Relaxed point defects in ThHf2N4 (Pnma)

Each is one defect in a periodic cell, named by the atoms that it adds and removes. Nearby atoms may have rearranged, and its site needn't be the most stable one. Unless it was free, the lattice is the bulk crystal's, which may come from another functional.

One N vacancy (Hf32N63Th16), relaxed in r2SCAN:
111
Lattice="-9.8358 -6.5651 0 9.8358 -6.5651 0 0 19.6952 11.4619" pbc="T T T"
N -3.693 -9.084 0.315
N -3.686 -5.744 0.329
N 6.162 -5.744 0.328
N -3.693 -2.405 0.315
N -0.798 -9.034 0.895
N -0.807 -5.744 0.899
N -0.798 -2.455 0.895
N -0.782 0.821 0.896
Hf 4.171 -5.744 1.23
Hf -9.107 -4.108 1.233
Hf 0.729 -0.815 1.233
Hf 0.728 -7.384 1.253
Hf -5.679 -5.744 1.258
Hf 0.728 -4.105 1.253
Hf -5.698 -2.46 1.282
Hf 4.138 -2.464 1.282
Th -2.501 -7.391 1.746
Th -2.501 -4.098 1.746
Th 7.347 -4.116 1.79
Th -2.488 -0.807 1.79
N 2.045 -5.744 1.966
N -7.782 -2.458 1.975
N 2.053 -2.466 1.975
N 2.053 0.821 1.98
N -5.134 -4.096 2.47
N 4.66 -4.106 2.485
N -5.176 -0.817 2.485
N 4.702 -0.827 2.47
N -0.252 -4.096 3.249
N 9.584 -0.827 3.249
N -0.241 -0.819 3.264
N -0.241 2.46 3.264
N -2.87 -2.464 3.768
N -2.863 0.821 3.776
N 6.965 0.821 3.753
N -2.87 4.106 3.768
Th 2.425 -4.108 3.99
Th -7.41 -0.816 3.99
Th 2.392 -0.827 3.983
Th 2.392 2.469 3.983
Hf -0.756 -2.467 4.484
Hf -4.187 -0.82 4.508
Hf 5.655 -0.836 4.49
Hf -0.749 0.821 4.488
Hf 9.093 0.821 4.45
Hf -4.187 2.461 4.508
Hf 5.655 2.477 4.49
Hf -0.756 4.108 4.484
N 4.103 0.821 4.815
N -5.697 0.821 4.852
N -5.694 4.116 4.857
N 4.141 4.091 4.857
N 1.238 -2.461 5.388
N 1.243 0.821 5.395
N 1.238 4.102 5.388
N 1.239 7.386 5.372
N -1.231 -0.82 6.097
N -1.231 2.461 6.097
N -1.233 5.737 6.072
N -1.233 9.034 6.072
N -4.14 2.468 6.628
N 5.695 5.738 6.628
N 5.675 2.393 6.663
N -4.161 5.813 6.663
Hf -5.705 7.386 6.868
Hf 0.749 2.465 7
Hf -5.667 4.111 6.986
Hf 4.168 4.095 6.986
Hf -9.086 5.741 7
Hf 0.762 5.739 6.996
Hf 4.166 7.386 6.979
Hf 0.762 9.032 6.996
Th -2.373 7.386 7.409
Th -2.422 4.112 7.489
Th 7.418 7.386 7.456
Th -2.422 10.659 7.489
N 2.878 2.444 7.745
N 2.863 5.742 7.717
N -6.958 5.763 7.745
N 2.863 9.029 7.717
N 0.246 4.104 8.215
N 0.23 7.386 8.206
N 0.246 10.667 8.215
N 0.242 13.951 8.226
N 5.154 7.386 8.973
N -4.675 10.665 8.989
N 5.161 10.671 8.989
N -2.079 5.745 9.45
N -2.079 9.026 9.45
N 7.772 9.028 9.483
N -2.064 12.308 9.483
Th 2.461 7.386 9.729
Th -7.328 10.657 9.728
Th 2.508 10.68 9.728
Th 2.401 13.951 9.72
Hf -0.785 7.386 10.226
Hf 5.656 8.996 10.187
Hf -0.735 10.668 10.229
Hf 9.101 10.668 10.229
Hf -4.18 12.34 10.187
Hf -0.788 13.951 10.234
Hf -4.116 9.151 10.303
Hf 5.72 12.185 10.303
N 0.755 5.752 10.574
N 0.755 9.02 10.574
N 0.758 12.303 10.588
N 0.758 15.598 10.588
N 3.676 9.023 11.116
N -6.159 12.313 11.116
N 3.699 12.327 11.076
N 3.699 15.574 11.076
